Relaxed structures: amorphous Zr54W28Al18

A learned potential made each cell by melting and quenching, and DFT then relaxed it at 0 K.

A cell of the glass, with its volume free (18 Al, 28 W and 54 Zr atoms), relaxed in r2SCAN:
100
Lattice="12.5641 0 0 0 12.5641 0 0 0 12.5641" pbc="T T T"
Zr 1.913 2.574 -0.001
W 4.322 4.143 0.193
Zr 6.754 2.254 0.292
W 1.998 5.421 0.349
Zr 4.314 0.738 0.58
W 12.521 6.903 0.61
Al 6.819 5.249 0.734
W 2.403 8.196 0.678
Al 7.135 11.831 0.77
Al 11.917 11.735 1
W 10.456 8.38 1.282
Zr 9.655 6.004 1.378
Zr 4.685 10.257 1.424
Zr 7.502 8.622 1.518
Zr 12.139 4.111 1.906
Zr 9.65 0.603 2.026
W 0.714 1.317 2.094
Zr 4.332 6.524 2.082
Zr 8.642 3.384 2.219
W 1.978 11.584 2.458
W 5.586 3.631 2.61
Zr 0.234 9.356 2.601
Zr 2.694 3.916 2.802
W 9.975 10.421 2.778
Al 1.434 6.564 2.916
Al 3.345 1.194 3.134
Zr 6.396 0.822 3.206
W 7.376 10.761 3.246
Al 7.247 5.863 3.293
Al 2.943 9.069 3.372
W 11.459 7.074 3.555
W 4.33 11.438 3.947
Zr 11.869 12.353 4.032
Al 10.825 2.54 4.139
Zr 5.734 8.489 4.06
W 9.955 5.194 4.225
Zr 8.902 8.186 4.168
Zr 1.294 1.858 4.89
W 4.744 2.572 4.891
Zr 7.726 3.227 4.861
Zr 9.015 12.324 4.938
W 5.359 5.034 5.144
Al 11.222 9.672 5.233
Zr 0.085 4.853 5.309
Zr 3.356 6.874 5.271
Zr 1.438 10.896 5.262
Al 2.764 4.192 5.622
W 6.303 10.9 5.594
Zr 0.896 7.884 5.763
Zr 7.935 6.132 6.092
Al 3.833 9.814 6.05
Al 6.591 0.936 6.187
Zr 3.706 0.215 6.423
W 11.602 2.336 6.7
W 9.886 4.306 6.719
Zr 10.846 7.045 6.899
Zr 5.906 8.112 6.882
Zr 8.665 9.76 6.88
Al 8.99 1.791 7.058
Zr 10.786 12.04 7.241
W 1.397 2.889 7.565
Zr 6.959 3.712 7.622
Zr 0.781 0.209 7.711
W 1.978 5.656 7.733
Zr 4.123 3.17 7.761
W 4.671 5.867 7.826
Zr 2.932 8.294 8.297
Zr 12.273 9.492 8.307
Al 12.114 4.571 8.439
Zr 5.292 10.795 8.424
Al 5.73 1.118 8.589
W 2.282 10.844 8.613
Zr 8.137 7.467 8.79
Zr 8.154 12.232 8.801
Zr 10.529 2.225 9.402
Zr 9.525 5.063 9.487
W 9.678 9.954 9.48
W 5.481 7.856 9.641
Zr 3.201 0.638 9.694
Al 0.611 1.829 10.139
Al 7.635 2.389 10.079
Zr 2.26 4.079 10.08
Zr 0.611 6.692 10.056
Zr 11.716 11.864 10.295
Zr 6.254 5.019 10.411
W 4.899 2.604 10.686
Zr 3.521 6.55 10.829
Zr 10.784 7.726 10.751
W 6.053 0.08 10.926
Zr 3.762 9.976 10.943
Zr 6.974 9.996 10.929
W 12.121 4.189 11.382
Zr 9.084 0.55 11.61
Zr 8.111 7.317 11.608
Zr 0.53 9.389 11.662
Zr 9.497 3.655 12.067
Zr 1.781 12.025 12.154
Al 5.335 7.981 12.34
Zr 9.683 10.388 12.28
W 11.701 1.69 12.392

A cell of the glass, with its volume free (18 Al, 28 W and 54 Zr atoms), relaxed in r2SCAN:
100
Lattice="12.576 0 0 0 12.576 0 0 0 12.576" pbc="T T T"
Zr 11.697 6.513 0.057
Zr 2.128 0.669 0.215
Al 9.202 8.147 0.307
W 10.342 1.355 0.351
Zr 6.329 9.548 0.729
Zr 12.101 11.785 0.81
Al 3.735 8.541 0.963
W 10.83 3.862 1.129
Zr 9.267 10.918 1.28
Zr 5.791 3.024 1.456
Zr 7.069 6.294 1.605
Al 2.883 2.801 1.848
W 2.061 11.056 1.929
Al 8.08 0.944 2.016
Zr 3.692 5.541 1.999
Zr 4.838 0.284 2.127
Zr 1.387 7.971 2.228
Al 0.416 5.233 2.252
Zr 0.089 2.043 2.458
Zr 11.557 9.3 2.472
Zr 10.313 6.583 2.621
Zr 8.596 3.668 2.737
W 8.345 8.694 2.912
W 4.156 10.255 3.076
Zr 5.621 7.924 3.473
Zr 6.941 11.125 3.453
W 0.056 11.985 3.747
W 2.348 0.878 3.781
Zr 10.062 1.143 4.168
W 6.849 1.786 4.185
W 4.278 2.672 4.17
Zr 1.867 4.091 4.312
Zr 5.906 4.802 4.281
W 1.73 9.96 4.343
Zr 9.713 10.69 4.329
Zr 11.242 4.087 4.537
Zr 8.269 6.356 4.738
Zr 0.043 7.316 4.911
Zr 3.062 7.366 4.943
Zr 4.736 0.004 5.14
W 0.254 1.662 5.385
W 10.133 8.193 5.514
W 8.572 3.194 5.558
Al 7.568 9.17 5.604
Zr 4.515 9.811 5.919
Zr 11.852 10.721 6.102
W 5.792 7.182 6.274
Zr 7.657 12.373 6.281
W 2.807 2.097 6.536
Zr 2.142 11.93 6.501
Zr 3.703 4.937 6.638
Zr 5.749 2.512 6.748
W 0.679 3.958 6.693
W 1.492 9.137 6.802
Al 7.166 4.952 6.966
Zr 10.542 5.78 7.051
Al 1.226 6.503 7.38
Zr 11.003 2.885 7.816
W 0.49 0.982 7.879
Al 8.32 2.104 7.911
Al 3.709 7.768 7.852
Zr 8.043 7.398 8.038
W 11.57 8.173 8.031
Zr 9.446 10.006 8.009
Al 5.077 12.552 7.955
Al 10.432 0.094 8.134
Zr 6.198 9.859 8.172
Al 4.021 3.261 8.812
Zr 0.133 10.769 8.982
Zr 3.224 10.545 9.06
W 7.81 12.234 9.124
Zr 5.54 5.691 9.24
Zr 1.272 3.367 9.332
W 2.817 5.727 9.549
Al 1.476 8.227 9.519
Zr 8.548 4.561 9.589
Zr 2.943 0.845 9.727
Zr 12.301 5.874 9.755
Zr 6.381 2.157 10.083
W 9.859 7.185 10.094
W 9.353 1.63 10.251
W 5.512 11.57 10.419
Zr 12.223 1.066 10.59
Zr 4.505 8.539 10.635
Zr 7.949 9.704 10.692
Zr 10.197 11.614 10.912
W 10.784 3.688 11.055
Al 7.248 7.063 11.138
Zr 11.477 8.954 11.14
Zr 3.695 3.775 11.572
W 6.455 4.63 11.903
Zr 1.59 9.983 11.877
Al 4.734 1.067 11.988
Zr 1.976 6.58 12.014
W 4.773 6.448 12.143
Zr 7.418 12.551 12.105
Al 9.103 5.445 12.347
Al 8.321 2.873 12.369
Zr 0.676 3.587 12.434
W 3.969 11.102 12.533

A cell of the glass, with its volume free (18 Al, 28 W and 54 Zr atoms), relaxed in r2SCAN:
100
Lattice="12.5618 0 0 0 12.5618 0 0 0 12.5618" pbc="T T T"
Zr 8.716 3.532 0.116
Zr 4.051 11.501 0.061
W 2.099 9.164 0.239
W 4.49 1.985 0.33
W 0.204 7.21 0.371
Al 1.71 1.723 0.734
Zr 7.891 6.642 0.722
Zr 11.19 2.141 0.838
Zr 4.867 8.486 0.755
Zr 5.006 5.468 0.9
Zr 7.143 10.564 0.893
W 10.558 5.809 0.988
Zr 0.571 4.488 1.168
W 9.967 9.021 1.289
Al 1.254 11.599 1.325
Al 6.423 3.194 1.664
W 5.972 0.621 2.132
Al 11.192 11.704 2.243
Zr 2.475 6.888 2.428
Zr 8.681 1.404 2.487
Zr 3.41 3.316 2.516
Zr 0.104 9.162 2.468
W 2.947 9.887 2.645
Zr 3.368 0.309 2.833
Zr 6.907 8.11 2.977
W 9.718 7.233 3.146
W 5.458 10.753 3.094
Zr 0.336 1.68 3.286
Zr 10.764 3.93 3.286
Zr 8.007 4.956 3.349
Zr 8.559 10.654 3.45
Zr 12.304 6.465 3.788
Zr 5.004 5.585 3.987
Zr 5.797 2.533 4.329
W 4.318 8.425 4.357
Zr 1.319 4.017 4.542
Zr 0.699 11.565 4.523
Zr 10.506 0.47 4.786
Zr 10.834 9.278 4.875
Al 3.418 10.889 4.996
Zr 7.408 0.295 5.053
Al 2.555 1.464 5.193
Zr 1.549 8.691 5.238
W 8.79 2.943 5.321
W 2.812 6.171 5.544
W 6.124 10.111 5.56
Zr 7.891 7.98 5.653
Zr 9.989 5.935 5.888
W 11.292 3.453 6.044
W 7.006 4.845 6.017
Zr 4.84 0.121 6.502
W 0.154 1.353 6.545
Zr 3.974 3.71 6.603
Zr 8.911 10.743 6.726
Zr 5.11 6.999 6.889
W 11.631 11.445 6.974
Al 6.734 2.31 7.067
Zr 0.756 5.242 7.106
Al 4.023 9.711 7.193
Zr 9.647 1.106 7.592
Zr 11.981 8.334 7.637
Al 2.556 1.035 7.84
Al 2.218 7.74 7.892
Zr 1.539 10.842 7.931
Al 7.748 6.559 8.032
Zr 8.993 3.892 8.149
W 6.783 12.478 8.349
Zr 6.683 9.382 8.378
W 9.476 8.472 8.49
W 6.189 4.545 8.572
W 11.823 3.241 8.652
Al 10.884 5.938 8.734
Al 1.952 3.255 9.001
Zr 3.585 5.544 9.048
Al 0.129 0.637 9.138
Zr 4.759 2.227 9.331
Zr 4.203 11.803 9.457
W 7.543 2.205 9.684
Zr 8.567 11.531 9.747
Zr 11.309 10.658 9.767
Zr 0.812 5.765 10.177
Zr 3.693 9.001 10.153
Al 0.839 8.638 10.358
Zr 10.142 1.697 10.558
Zr 8.461 5.561 10.557
Zr 5.751 6.834 10.647
Al 2.563 1.112 10.892
W 6.129 10.446 10.905
W 1.648 11.095 10.909
Zr 10.834 7.665 11.049
W 0.272 2.751 11.096
W 11.051 4.584 11.211
Zr 8.305 8.848 11.179
Al 6.024 3.843 11.309
Zr 2.953 3.973 11.71
Al 12.31 0.106 11.817
Zr 6.763 0.804 11.816
W 2.865 6.796 11.975
W 12.024 10.038 12.423
Zr 9.608 11.699 12.475

A cell of the glass, with its volume free (18 Al, 28 W and 54 Zr atoms), relaxed in r2SCAN:
100
Lattice="12.5709 0 0 0 12.5709 0 0 0 12.5709" pbc="T T T"
Al 7.535 4.905 0.033
W 3.348 2.567 0.124
Zr 11.704 1.136 0.257
W 11.047 8.979 0.268
Zr 6.331 2.407 0.386
Al 9.277 7.031 0.517
Zr 9.109 2.43 0.758
W 2.622 10.571 0.786
Zr 12.241 6.539 1.071
W 8.428 9.438 1.233
Zr 3.563 7.466 1.264
Zr 7.777 12.343 1.503
W 0.548 9.13 1.813
Zr 5.364 10.195 1.874
Al 3.656 0.237 2.127
W 1.532 2.13 2.091
Zr 11.818 3.861 2.145
W 5.833 5.25 2.322
W 4.761 2.712 2.534
Zr 9.064 5.161 2.53
Zr 2.644 4.551 2.558
Zr 10.567 11.059 2.556
Zr 0.876 12.147 2.568
W 6.89 7.714 2.689
W 10.816 1.374 2.781
Al 2.823 9.217 3.331
Zr 7.436 2.656 3.392
Zr 10.215 8.059 3.402
W 5.995 12.361 3.56
W 7.854 10.217 3.686
Zr 1.05 6.978 3.801
W 4.195 6.717 3.941
Al 8.765 0.231 4.375
W 11.398 5.582 4.448
W 5.462 8.997 4.504
Zr 2.964 1.839 4.711
Zr 0.209 10.03 4.658
Zr 10.028 3.205 4.838
Zr 0.544 3.332 4.75
W 4.946 3.956 4.772
Zr 7.145 5.671 4.83
Zr 3.379 11.512 4.817
Zr 11.781 0.403 5.068
W 9.765 10.462 5.448
W 2.839 5.21 5.543
Zr 5.957 1.344 5.661
Al 9.55 6.156 6.148
Zr 2.449 8.252 6.122
Zr 7.833 8.541 6.228
Al 7.325 11.436 6.153
Zr 11.538 8.187 6.534
Zr 5.161 6.961 6.693
Al 0.456 5.647 6.862
Zr 4.879 10.176 6.926
Zr 8.198 3.441 6.986
W 1.165 0.712 7.157
Al 11.442 11.181 7.265
Zr 9.395 0.677 7.424
Zr 11.838 2.589 7.405
Zr 2.351 3.258 7.509
Zr 5.315 3.922 7.648
Zr 1.55 10.484 7.564
Zr 3.759 0.447 7.721
W 7.578 5.974 7.933
Al 6.752 1.284 8.328
Zr 3.031 6.096 8.378
Zr 10.485 5.238 8.622
W 9.545 7.913 8.568
Zr 8.791 10.557 8.704
W 0.691 7.783 8.77
Al 3.44 8.803 9.012
Zr 5.723 11.315 9.296
Zr 6.439 8.232 9.4
Zr 11.943 12.567 9.678
Zr 11.631 9.729 9.773
Zr 1.591 1.762 9.954
Zr 7.842 3.502 10.031
Zr 0.578 5.14 9.983
Zr 10.716 2.453 10.123
W 5.845 5.408 10.151
Zr 4.923 2.201 10.264
Zr 2.37 11.254 10.255
W 3.062 4.122 10.375
Al 8.406 6.314 10.486
Zr 7.897 0.661 10.844
Al 11.242 7.163 10.774
W 3.88 6.851 10.902
W 8.989 8.816 11.091
Zr 1.417 8.39 11.476
Al 4.353 9.471 11.574
Al 6.995 10.496 11.773
Zr 10.483 4.602 11.948
Zr 9.856 11.338 11.921
Zr 4.717 12.333 12.045
Al 0.752 3.346 12.246
Al 0.157 10.977 12.334
W 1.911 0.433 12.442
Al 2.104 5.554 12.447
Zr 6.424 7.544 12.437
W 4.754 4.801 12.561

A cell of the glass, with its volume free (18 Al, 28 W and 54 Zr atoms), relaxed in r2SCAN:
100
Lattice="12.5729 0 0 0 12.5729 0 0 0 12.5729" pbc="T T T"
Al 3.519 6.705 0.156
Zr 1.029 8.857 0.199
Zr 11.813 6.931 0.433
W 7.738 0.569 0.527
W 10.097 12.039 0.521
Zr 7.78 3.659 0.564
W 4.613 3.99 0.56
Zr 1.398 4.452 0.604
Zr 6.323 6.102 1.435
Al 5.401 1.492 1.511
Zr 3.672 9.704 1.495
Zr 10.507 2.589 1.713
Zr 10.727 9.379 2.004
Zr 0.157 11.85 1.991
Zr 9.694 6.265 2.229
W 1.62 7.082 2.335
Al 7.687 8.544 2.322
Al 8.443 11.143 2.398
Zr 2.948 0.085 2.616
W 0.638 2.078 2.59
W 3.177 2.811 2.584
W 3.378 5.271 2.687
Al 5.909 3.761 3.008
W 10.474 0.141 3.135
Zr 4.584 7.585 3.115
W 8.658 4.061 3.191
Zr 12.547 4.923 3.249
Zr 5.769 11.452 3.322
Zr 7.934 1.253 3.364
Zr 1.244 9.596 3.483
Zr 7.087 6.193 4.28
W 4.977 1.731 4.359
Al 11.291 10.476 4.625
W 11.322 2.805 4.681
Zr 9.435 8.137 4.752
Al 6.61 8.923 4.794
W 10.094 5.233 4.885
W 12.045 7.509 4.946
Zr 0.337 0.281 5.012
Zr 2.04 2.952 5.136
Zr 3.792 9.424 5.082
Zr 8.484 10.982 5.108
Zr 2.072 6.789 5.176
Zr 4.538 4.771 5.463
Zr 7.388 3.202 5.621
Zr 3.574 12.3 5.633
W 6.623 0.537 6
Zr 9.908 0.864 6.078
Al 12.54 4.98 6.112
Zr 1.135 9.953 6.426
W 5.866 10.649 6.571
W 4.456 2.311 6.891
Al 10.444 6.758 7.006
Al 10.044 3.666 7.078
Zr 7.917 5.738 7.064
Zr 5.385 7.595 7.058
W 8.019 8.651 7.347
Zr 0.231 2.375 7.392
Zr 10.686 9.583 7.378
W 0.3 7.327 7.715
Al 11.966 12.129 7.734
W 2.061 0.11 7.811
Zr 2.371 4.909 7.907
W 3.509 10.338 7.93
W 2.757 7.823 7.974
Zr 8.177 11.56 7.998
Zr 7.839 1.968 8.534
Zr 5.609 4.423 8.563
Zr 5.33 0.178 8.662
Al 11.9 4.943 8.811
W 3.139 2.095 9.126
Zr 10.875 2.226 9.446
Zr 5.944 9.768 9.433
Zr 0.693 9.967 9.397
W 7.242 7.074 9.509
Zr 10.542 7.252 9.724
W 4.413 6.882 9.843
Al 8.747 9.443 9.813
W 0.704 0.558 9.892
Zr 8.559 4.478 9.9
Zr 10.388 11.926 10.139
Al 3.093 11.959 10.136
Al 0.887 3.312 10.325
Zr 1.197 6.606 10.451
Zr 3.421 4.431 10.723
W 7.584 12.257 10.709
Zr 3.303 9.192 10.979
Zr 5.924 2.316 11.08
W 6.04 5.547 11.366
W 9.254 1.995 11.5
Al 10.794 9.379 11.675
Zr 10.943 4.543 11.765
Al 12.419 11.317 11.801
Zr 8.681 7.041 12.044
Zr 2.902 1.754 12.165
Zr 5.83 8.398 12.185
Zr 5.188 11.711 12.214
Zr 12.249 1.484 12.302
Zr 8.105 10.166 12.465
Al 2.234 11.539 12.518

A cell of the glass, with its volume free (18 Al, 28 W and 54 Zr atoms), relaxed in r2SCAN:
100
Lattice="12.5699 0 0 0 12.5699 0 0 0 12.5699" pbc="T T T"
Zr 3.03 5.833 0.078
W 10.908 7.99 0.071
Al 12.416 10.268 0.214
Zr 9.452 1.011 0.338
Al 2.418 9.612 0.443
Zr 9.559 10.4 0.537
W 12.219 2.342 0.799
W 6.28 6.644 0.751
W 2.797 2.67 0.996
Zr 5.411 3.898 1.028
Zr 1.64 0.068 1.211
Al 6.655 9.372 1.152
Zr 4.366 11.38 1.207
W 10.385 4.067 1.327
Al 8.681 7.7 1.587
Zr 7.193 12.189 1.775
W 0.935 4.375 2.018
Zr 1.541 7.402 1.978
W 4.293 8.323 1.977
Zr 11.38 12.354 2.178
W 7.425 2.256 2.524
W 4.832 1.437 2.623
Zr 11.183 6.613 2.593
Zr 7.896 5.005 2.824
Zr 12.293 9.577 2.903
Zr 4.203 5.46 2.986
W 10.113 2.324 3.065
W 2.687 10.11 3.155
W 6.603 7.624 3.34
W 0.165 2.428 3.55
W 9.09 0.032 3.672
Zr 8.834 9.695 3.719
Zr 5.703 10.365 3.822
Al 0.875 12.3 4.028
Zr 2.87 2.784 4.074
W 5.782 3.39 4.351
Zr 1.314 5.572 4.424
Al 6.63 0.645 4.576
Zr 10.774 4.524 4.628
W 4.085 7.652 4.554
Al 9.005 7.028 4.7
Al 1.544 8.371 4.708
Zr 3.608 12.287 4.703
Al 11.015 10.989 4.929
W 6.417 5.826 5.35
W 11.53 8.247 5.353
Zr 11.111 1.198 5.548
Zr 8.309 2.865 5.593
W 3.917 4.859 5.89
Zr 6.706 8.729 6.021
W 3.776 9.645 6.155
Zr 1.061 10.543 6.273
Zr 8.499 11.728 6.314
Zr 0.8 3.74 6.426
Zr 1.443 1.045 6.594
Zr 4.929 1.854 6.617
Al 5.684 11.513 6.602
Al 8.756 5.498 6.916
Al 11.58 6.081 6.885
Zr 1.802 6.85 7.044
Zr 4.691 7.16 7.415
Zr 9.393 8.465 7.382
W 6.112 4.316 7.464
W 11.011 10.907 7.6
Al 10.707 3.671 7.652
Al 7.531 1.421 7.86
W 12.131 8.547 7.907
Zr 3.339 11.996 8.075
Zr 2.96 3.361 8.413
Zr 10.331 0.914 8.572
Zr 5.774 9.696 8.839
W 0.486 11.842 8.766
Zr 7.114 6.738 8.932
Zr 2.473 9.142 8.894
Al 0.34 2.148 9.078
Zr 8.533 10.998 9.227
W 5.83 12.451 9.217
Zr 8.34 3.976 9.305
Zr 0.423 5.16 9.307
Zr 5.702 2.666 9.662
Zr 3.376 5.959 9.745
Zr 10.454 6.611 9.653
Zr 11.137 9.744 10.308
Al 8.053 1.206 10.42
Zr 2.602 1.007 10.668
Al 4.171 11.109 10.827
Zr 10.766 3.234 10.871
W 1.55 10.926 10.882
W 5.888 5.361 11.13
Zr 0.905 7.969 11.119
Zr 8.102 8.384 11.234
Zr 11.958 0.217 11.308
Al 3.781 3.546 11.285
W 1.213 3.313 11.508
Zr 4.729 8.298 11.509
Zr 6.94 11.274 11.512
Zr 8.967 5.783 12.147
Zr 5.435 1.232 12.306
Zr 7.845 3.323 12.348
Zr 12.251 5.564 12.283
